Relaxed point defects in Y2CoOs3Si4 (P-4m2)

Each is one defect in a periodic cell, named by the atoms that it adds and removes. Nearby atoms may have rearranged, and its site needn't be the most stable one. Unless it was free, the lattice is the bulk crystal's, which may come from another functional.

One Y vacancy (Co8Os24Si32Y15), relaxed in r2SCAN:
79
Lattice="-8.1645 -8.1645 0 0 8.1645 9.7125 -16.3289 16.3289 19.4251" pbc="T T T"
Co -4.085 -4.079 0.008
Os -2.039 -2.035 0.006
Y -4.082 -2.041 2.395
Si -10.189 -4.103 3.628
Si -6.12 -0.005 3.645
Os -8.164 -0.007 4.855
Si -8.164 -2.06 6.056
Si -12.247 -2.041 6.074
Si -4.071 2.041 6.061
Y -10.217 -0.01 7.292
Y -6.112 4.092 7.292
Si -8.164 2.041 8.539
Si -12.23 2.041 8.569
Si -8.164 6.123 8.558
Si -4.082 6.123 8.568
Co -8.164 0.007 9.676
Os -14.278 2.041 9.721
Os -10.185 2.041 9.703
Os -6.144 2.041 9.703
Co -12.243 4.086 9.721
Co -8.164 4.075 9.676
Os -10.204 6.117 9.718
Os -6.125 6.117 9.718
Co -8.164 8.159 9.719
Co -4.079 8.161 9.721
Si -10.186 4.068 10.864
Si -6.143 4.068 10.864
Si -6.122 8.161 10.87
Si -2.022 8.179 10.864
Y -16.329 2.041 12.114
Y -12.236 2.041 12.116
Y -12.247 6.123 12.107
Y -8.164 6.119 12.123
Si -14.284 4.087 13.358
Si -10.209 8.16 13.358
Os -16.329 4.089 14.567
Os -12.237 4.087 14.562
Os -14.282 6.136 14.564
Os -10.211 6.111 14.564
Os -12.256 8.16 14.562
Os -14.317 10.206 14.593
Os -10.211 10.206 14.564
Os -6.118 10.206 14.564
Si -20.411 6.123 15.787
Si -16.329 6.142 15.768
Si -16.329 10.206 15.837
Si -12.258 10.206 15.774
Si -8.164 10.206 15.772
Y -18.374 8.162 17.042
Y -14.283 8.162 17.042
Y -14.283 12.249 17.042
Y -10.217 12.256 17.004
Si -20.428 10.206 18.282
Si -16.329 10.206 18.299
Si -16.329 14.288 18.27
Si -12.247 14.288 18.28
Os -18.38 10.206 19.433
Co -16.329 12.252 19.432
Os -14.289 14.294 19.431
Co -12.25 16.326 19.433
Si -18.371 12.251 20.583
Si -14.286 12.251 20.583
Si -14.307 16.344 20.577
Si -10.207 16.325 20.583
Y -20.422 10.206 21.828
Y -16.329 14.292 21.836
Si -22.469 12.226 23.053
Si -18.374 12.252 23.07
Si -18.353 16.35 23.053
Si -14.305 16.35 23.053
Os -20.421 12.251 24.275
Os -22.447 14.275 24.276
Os -18.375 14.3 24.276
Os -20.402 16.324 24.275
Os -16.329 16.365 24.293
Os -18.341 18.37 24.306
Os -16.329 20.376 24.293
Y -22.441 16.319 26.717
Y -18.374 20.414 26.754
